Relaxed point defects in Ge2SnPbCs4 (I-4)

Each is one defect in a periodic cell, named by the atoms that it adds and removes. Nearby atoms may have rearranged, and its site needn't be the most stable one. Unless it was free, the lattice is the bulk crystal's, which may come from another functional.

Ge in place of one Cs atom (Cs31Ge17Pb8Sn8, charge -1), relaxed in r2SCAN+rVV10:
64
Lattice="-11.7456 0 0 0 -11.7456 0 0 0 19.2329" pbc="T T T"
Cs -10.389 -7.332 0.023
Cs -1.158 -4.301 0.126
Ge -0.57 -10.608 0.891
Sn -5.034 -4.532 0.911
Ge -10.94 -1.048 0.869
Sn -6.476 -7.082 1.039
Cs -2.732 -7.564 2.272
Cs -8.842 -4.192 2.366
Cs -2.713 -1.576 2.411
Cs -8.847 -9.907 2.484
Ge -11.213 -6.607 3.64
Pb -6.531 -1.351 3.593
Pb -5.1 -10.364 3.705
Ge -0.95 -4.514 3.836
Cs -10.588 -1.382 4.646
Cs -4.701 -4.942 4.756
Cs -0.971 -9.947 4.909
Ge -10.828 -4.896 5.529
Ge -1.142 -6.416 5.562
Pb -4.426 -0.785 5.82
Pb -7.155 -11.135 5.875
Cs -8.972 -7.843 6.151
Cs -7.527 -3.16 7.03
Cs -4.278 -8.535 7.058
Cs -1.867 -3.226 7.228
Sn -1.514 -11.372 8.273
Ge -11.095 -9.693 8.531
Sn -10.508 -0.732 8.553
Ge -6.894 -6.455 8.749
Ge -4.723 -5.099 8.77
Cs -1.462 -7.044 9.312
Cs -10.181 -4.611 9.433
Cs -7.378 -10.087 9.486
Cs -4.744 -1.449 9.698
Ge -5.126 -6.923 10.535
Ge -6.5 -4.728 10.589
Sn -0.854 -1.284 10.634
Sn -10.844 -10.719 11.004
Cs -3.132 -9.986 11.799
Cs -8.605 -7.597 11.981
Cs -8.474 -1.72 12.002
Cs -3.069 -4.182 12.094
Pb -0.626 -7.227 13.238
Pb -10.941 -4.497 13.272
Ge -6.452 -10.654 13.486
Ge -5.044 -1.079 13.514
Cs -4.558 -7.396 14.303
Cs -6.979 -4.357 14.339
Cs -1.401 -1.156 14.446
Cs -10.048 -10.529 14.654
Ge -4.646 -11.026 15.293
Ge -6.821 -0.668 15.321
Pb -10.267 -6.609 15.438
Pb -1.239 -5.177 15.499
Cs -1.581 -8.98 16.739
Cs -9.977 -2.749 16.765
Cs -7.4 -8.968 16.901
Cs -4.051 -2.724 16.854
Sn -4.503 -6.587 18.104
Sn -7.073 -5.14 18.111
Ge -10.515 -10.996 18.329
Ge -0.96 -0.624 18.284
Cs -4.246 -10.492 19.12
Cs -7.303 -1.234 19.103

Ge in place of one Cs atom (Cs31Ge17Pb8Sn8, charge -3), relaxed in r2SCAN+rVV10:
64
Lattice="-11.7456 0 0 0 -11.7456 0 0 0 19.2329" pbc="T T T"
Cs -10.427 -7.342 0.009
Cs -1.199 -4.303 0.112
Ge -0.589 -10.592 0.874
Sn -5.075 -4.555 0.939
Ge -10.959 -1.034 0.867
Sn -6.538 -7.101 1.04
Cs -2.734 -7.551 2.305
Cs -8.877 -4.131 2.369
Cs -2.691 -1.593 2.404
Cs -8.882 -9.919 2.52
Ge -11.189 -6.615 3.629
Pb -6.469 -1.335 3.575
Pb -5.034 -10.343 3.708
Ge -0.916 -4.5 3.821
Cs -10.522 -1.301 4.784
Cs -4.62 -4.91 4.85
Cs -1.023 -9.963 4.957
Ge -10.779 -4.885 5.493
Ge -1.094 -6.391 5.571
Pb -4.356 -0.781 5.808
Pb -7.089 -11.121 5.864
Cs -8.756 -7.751 6.034
Cs -7.453 -3.123 7.099
Cs -4.198 -8.563 7.179
Cs -1.769 -3.121 7.295
Ge -10.751 -9.815 8.011
Sn -1.422 -11.104 8.649
Sn -10.443 -0.792 8.602
Ge -6.828 -6.444 8.734
Ge -4.634 -5.088 8.793
Cs -10.209 -4.602 9.347
Cs -7.379 -10.138 9.45
Cs -1.277 -7.279 9.382
Cs -4.614 -1.379 9.775
Ge -5.097 -6.888 10.566
Ge -6.466 -4.68 10.552
Sn -11.009 -10.5 10.724
Sn -0.744 -1.489 10.811
Cs -3.08 -10.094 11.946
Cs -8.627 -7.576 11.891
Cs -8.664 -1.71 11.952
Cs -3.033 -4.152 12.077
Pb -0.681 -7.233 13.277
Pb -10.979 -4.513 13.251
Ge -6.544 -10.665 13.527
Ge -5.168 -1.1 13.558
Cs -4.589 -7.403 14.286
Cs -7.044 -4.357 14.252
Cs -10.2 -10.558 14.417
Cs -1.526 -1.214 14.53
Ge -4.753 -11.046 15.342
Pb -10.279 -6.655 15.445
Ge -6.95 -0.674 15.363
Pb -1.241 -5.15 15.525
Cs -1.625 -8.969 16.736
Cs -9.999 -2.758 16.715
Cs -4.148 -2.781 16.83
Cs -7.529 -8.997 16.86
Sn -4.56 -6.612 18.113
Sn -7.116 -5.146 18.113
Ge -10.574 -11.018 18.27
Ge -1.017 -0.642 18.313
Cs -4.295 -10.495 19.113
Cs -7.351 -1.249 19.08

Ge in place of one Cs atom (Cs31Ge17Pb8Sn8, charge -2, atomic moments summing to 0.3 μB), relaxed in r2SCAN+rVV10:
64
Lattice="-11.7456 0 0 0 -11.7456 0 0 0 19.2329" pbc="T T T"
Cs -10.391 -7.32 0.036
Cs -1.161 -4.278 0.116
Ge -0.581 -10.576 0.848
Sn -5.047 -4.518 0.936
Ge -10.942 -1.009 0.867
Sn -6.503 -7.065 1.067
Cs -2.724 -7.502 2.265
Cs -8.871 -4.099 2.388
Cs -2.669 -1.567 2.421
Cs -8.881 -9.898 2.539
Ge -11.177 -6.604 3.622
Pb -6.441 -1.337 3.593
Pb -5.086 -10.312 3.713
Ge -0.899 -4.495 3.818
Cs -1.148 -9.949 4.785
Cs -4.625 -4.905 4.815
Cs -10.515 -1.268 4.87
Ge -10.774 -4.884 5.5
Ge -1.094 -6.394 5.553
Pb -4.353 -0.722 5.837
Pb -7.107 -11.142 5.879
Cs -8.883 -7.803 6.132
Cs -4.302 -8.477 7.114
Cs -7.433 -3.19 7.07
Cs -1.785 -3.125 7.219
Ge -10.903 -10.338 7.765
Sn -1.679 -10.984 8.678
Ge -6.879 -6.452 8.817
Ge -4.684 -5.113 8.813
Sn -10.12 -0.987 8.806
Cs -1.287 -7.276 9.255
Cs -10.179 -4.66 9.421
Cs -7.378 -10.118 9.461
Cs -4.74 -1.414 9.741
Sn -0.808 -1.445 10.492
Sn -11.087 -10.521 10.578
Ge -5.104 -6.919 10.594
Ge -6.46 -4.709 10.634
Cs -3.187 -10.015 11.93
Cs -8.575 -7.588 11.986
Cs -3.025 -4.186 12.038
Cs -8.587 -1.74 12.066
Pb -0.659 -7.233 13.271
Pb -10.95 -4.535 13.288
Ge -6.537 -10.66 13.542
Ge -5.132 -1.077 13.568
Cs -4.595 -7.387 14.326
Cs -6.994 -4.351 14.346
Cs -10.173 -10.528 14.445
Cs -1.486 -1.215 14.373
Ge -4.736 -11.021 15.348
Ge -6.907 -0.675 15.377
Pb -10.288 -6.631 15.464
Pb -1.252 -5.162 15.516
Cs -1.62 -8.972 16.749
Cs -9.989 -2.736 16.752
Cs -7.484 -8.982 16.912
Cs -4.079 -2.72 16.862
Sn -4.54 -6.579 18.119
Sn -7.095 -5.119 18.139
Ge -10.529 -10.982 18.285
Ge -0.969 -0.62 18.272
Cs -4.272 -10.476 19.144
Cs -7.324 -1.226 19.111

One Ge vacancy (Cs64Ge31Pb16Sn16, charge +2), relaxed in r2SCAN+rVV10:
127
Lattice="-11.7456 -11.7456 0 11.7456 -11.7456 0 0 0 19.2329" pbc="T T T"
Cs 1.239 -19.154 0.106
Cs -1.371 -16.152 0.079
Cs 1.299 -7.36 0.131
Cs -1.243 -4.327 0.107
Ge -0.694 -22.402 0.901
Ge -0.559 -10.827 0.915
Ge 0.693 -1.089 0.903
Sn -5.167 -16.338 1.062
Sn 6.607 -16.333 1.053
Sn -6.598 -7.151 1.056
Sn 5.148 -7.151 1.056
Cs -2.749 -19.316 2.339
Cs -2.756 -7.499 2.349
Cs 2.738 -4.182 2.332
Cs 2.834 -16.048 2.414
Cs -2.885 -13.476 2.525
Cs 9.007 -13.424 2.466
Cs -9.013 -10.063 2.459
Cs 2.852 -9.947 2.516
Pb -6.601 -13.096 3.701
Pb 5.111 -13.091 3.666
Pb -5.144 -10.378 3.7
Pb 6.591 -10.383 3.706
Ge 0.699 -18.686 3.888
Ge -0.668 -16.487 3.866
Ge 0.696 -6.978 3.891
Ge -0.69 -4.796 3.888
Cs -1.208 -21.957 4.725
Cs 1.209 -1.536 4.73
Cs -1.241 -10.179 4.817
Cs 4.359 -18.871 4.932
Cs -4.342 -16.429 4.929
Cs 1.22 -13.265 4.887
Cs 4.342 -7.04 4.942
Cs -4.34 -4.65 4.91
Ge -1.094 -18.269 5.675
Ge 1.093 -16.908 5.698
Ge -1.089 -6.574 5.698
Ge 1.09 -5.194 5.695
Pb -4.51 -12.459 5.913
Pb 7.198 -12.482 5.887
Pb -7.222 -11.026 5.905
Pb 4.506 -11.021 5.91
Cs -7.553 -14.871 7.153
Cs 4.22 -14.883 7.178
Cs -4.196 -8.613 7.171
Cs 7.549 -8.621 7.156
Cs 1.663 -20.36 7.3
Cs -1.693 -14.881 7.329
Cs 1.679 -8.608 7.318
Cs -1.666 -3.132 7.297
Sn -10.463 -12.47 8.57
Sn 1.292 -12.472 8.594
Sn -1.276 -11.031 8.563
Sn 10.463 -11.032 8.566
Ge 4.786 -18.317 8.709
Ge -4.784 -16.925 8.712
Ge 4.783 -6.567 8.713
Ge -4.781 -5.184 8.709
Cs -1.525 -18.861 9.512
Cs 1.523 -16.374 9.512
Cs -1.525 -7.115 9.501
Cs 1.525 -4.635 9.501
Cs -4.634 -13.271 9.725
Cs 7.115 -13.264 9.723
Cs -7.115 -10.225 9.722
Cs 4.628 -10.227 9.721
Ge -6.568 -16.53 10.521
Ge 5.18 -16.534 10.518
Ge -5.176 -6.967 10.518
Ge 6.567 -6.962 10.522
Sn 0.717 -22.209 10.671
Sn -0.726 -13.03 10.671
Sn 0.716 -10.459 10.674
Sn -0.719 -1.287 10.676
Cs -8.607 -13.412 11.935
Cs 3.144 -13.426 11.932
Cs -3.14 -10.068 11.917
Cs 8.607 -10.076 11.939
Cs 3.123 -19.299 12.073
Cs -3.141 -15.947 12.07
Cs 3.147 -7.552 12.069
Cs -3.135 -4.185 12.072
Pb -0.718 -18.968 13.329
Pb 0.713 -16.257 13.31
Pb -0.716 -7.227 13.303
Pb 0.731 -4.536 13.331
Ge -5.163 -12.829 13.546
Ge 6.555 -12.84 13.542
Ge -6.541 -10.652 13.546
Ge 5.171 -10.661 13.539
Cs -7.099 -16.085 14.323
Cs 4.692 -16.078 14.297
Cs -4.715 -7.398 14.265
Cs 7.096 -7.404 14.329
Cs -1.53 -12.979 14.437
Cs 1.552 -10.534 14.431
Cs 10.21 -12.952 14.508
Cs -10.21 -10.536 14.509
Ge 4.768 -12.443 15.346
Ge 6.951 -11.059 15.348
Ge -6.946 -12.431 15.352
Ge -4.761 -11.053 15.364
Pb 1.355 -18.343 15.53
Pb -1.361 -16.884 15.531
Pb -1.352 -5.146 15.529
Pb 1.339 -6.638 15.56
Cs 1.746 -14.591 16.642
Cs -1.851 -8.855 16.64
Cs -1.681 -20.755 16.762
Cs 1.681 -2.735 16.77
Cs -4.245 -14.52 16.878
Cs 7.572 -14.497 16.895
Cs -7.571 -8.993 16.908
Cs 4.237 -8.981 16.88
Sn -4.595 -18.349 18.192
Sn 4.577 -16.885 18.196
Sn -4.61 -6.584 18.176
Sn 4.592 -5.143 18.181
Ge 10.655 -12.438 18.326
Ge -10.657 -11.053 18.325
Ge 1.056 -11.094 18.327
Ge -1.024 -12.431 18.371
Cs 4.38 -13.052 19.08
Cs -7.419 -12.991 19.129
Cs 7.417 -10.498 19.127
Cs -4.4 -10.449 19.139

One Cs vacancy (Cs63Ge32Pb16Sn16, charge -1), relaxed in r2SCAN+rVV10:
127
Lattice="-11.7456 -11.7456 0 11.7456 -11.7456 0 0 0 19.2329" pbc="T T T"
Cs 1.255 -19.17 0.108
Cs -1.231 -16.107 0.09
Cs 1.261 -7.397 0.101
Cs -1.244 -4.366 0.117
Ge 0.702 -12.825 0.91
Ge -0.685 -10.643 0.905
Ge -0.688 -22.425 0.98
Sn 6.58 -16.373 1.033
Sn -6.627 -7.196 0.989
Sn 5.146 -7.167 1.039
Ge 0.686 -1.127 0.994
Sn -5.144 -16.354 1.056
Cs -2.737 -19.302 2.323
Cs 2.748 -15.951 2.308
Cs -2.762 -7.556 2.307
Cs 2.745 -4.208 2.322
Cs -2.745 -13.423 2.437
Cs 8.981 -13.457 2.473
Cs -9 -10.073 2.477
Cs 2.751 -10.058 2.45
Pb -6.587 -13.11 3.722
Pb 5.138 -13.109 3.713
Pb -5.142 -10.395 3.698
Pb 6.588 -10.395 3.692
Ge 0.694 -18.701 3.907
Ge -0.689 -16.52 3.903
Ge 0.69 -6.969 3.906
Ge -0.695 -4.791 3.907
Cs -1.215 -21.954 4.714
Cs 1.21 -13.278 4.719
Cs -1.205 -10.21 4.713
Cs 1.211 -1.539 4.739
Cs 4.338 -18.831 4.882
Cs -4.337 -16.404 4.895
Cs 4.339 -7.081 4.89
Cs -4.348 -4.668 4.896
Ge -1.091 -18.304 5.707
Ge 1.09 -16.919 5.714
Ge -1.094 -6.575 5.711
Ge 1.085 -5.186 5.715
Pb -4.5 -12.462 5.921
Pb 7.222 -12.462 5.919
Pb -7.22 -11.018 5.916
Pb 4.504 -11.02 5.906
Cs 7.551 -8.61 7.139
Cs -7.557 -14.862 7.171
Cs 4.181 -14.892 7.164
Cs -4.192 -8.621 7.175
Cs 1.664 -20.35 7.303
Cs -1.671 -14.878 7.308
Cs 1.679 -8.602 7.304
Cs -1.687 -3.137 7.28
Sn 10.431 -11.019 8.509
Sn 1.299 -12.472 8.562
Sn -10.477 -12.439 8.555
Sn -1.263 -11.011 8.557
Ge 4.762 -18.328 8.735
Ge -4.791 -16.922 8.698
Ge 4.771 -6.56 8.705
Ge -4.801 -5.193 8.733
Cs -1.538 -18.845 9.498
Cs -1.52 -7.09 9.517
Cs 1.53 -4.561 9.54
Cs 1.533 -16.4 9.551
Cs 7.099 -13.279 9.73
Cs -7.153 -10.231 9.749
Cs 4.64 -10.21 9.721
Cs -4.658 -13.252 9.767
Ge 5.161 -16.553 10.548
Ge -6.568 -16.52 10.507
Ge -5.197 -6.98 10.543
Ge 6.561 -6.955 10.512
Sn -0.776 -1.282 10.601
Sn 0.644 -22.201 10.667
Sn -0.714 -13.023 10.657
Sn 0.742 -10.466 10.664
Cs 3.161 -13.427 11.936
Cs 8.619 -10.053 11.938
Cs -3.112 -10.078 11.953
Cs -3.122 -15.913 12.065
Cs -8.76 -13.226 12.149
Cs 3.146 -7.54 12.069
Cs -3.124 -4.149 12.13
Cs 3.059 -19.485 12.255
Pb -0.713 -18.941 13.32
Pb 0.708 -16.207 13.329
Pb -0.702 -7.213 13.335
Pb 0.741 -4.499 13.326
Ge -5.094 -12.875 13.529
Ge 6.634 -12.827 13.521
Ge -6.48 -10.701 13.501
Ge 5.231 -10.654 13.51
Cs -7.041 -16.055 14.298
Cs 4.669 -16.093 14.34
Cs -4.672 -7.433 14.347
Cs 7.104 -7.378 14.349
Cs -1.506 -12.922 14.51
Cs 10.597 -12.585 14.498
Cs 1.58 -10.511 14.507
Ge -6.871 -12.455 15.333
Ge 4.846 -12.431 15.327
Ge -4.7 -11.059 15.312
Ge 7.021 -11.034 15.316
Pb -1.406 -16.84 15.502
Pb 1.397 -6.57 15.531
Pb -1.321 -5.121 15.538
Pb 1.309 -18.266 15.559
Cs -1.53 -20.797 16.707
Cs -7.831 -9.165 16.655
Cs 1.729 -2.668 16.744
Cs 1.699 -14.47 16.773
Cs 7.634 -14.461 16.848
Cs -1.665 -8.995 16.766
Cs -4.175 -14.461 16.919
Cs 4.235 -8.997 16.908
Sn 4.577 -16.905 18.146
Sn -4.615 -6.613 18.143
Sn -4.569 -18.356 18.193
Sn 4.613 -5.154 18.162
Ge -1.082 -12.43 18.338
Ge 1.099 -11.046 18.33
Ge 10.661 -12.469 18.411
Ge -10.656 -11.101 18.412
Cs -4.392 -10.475 19.044
Cs -7.382 -13.005 19.136
Cs 4.398 -12.999 19.116
Cs 7.444 -10.492 19.096
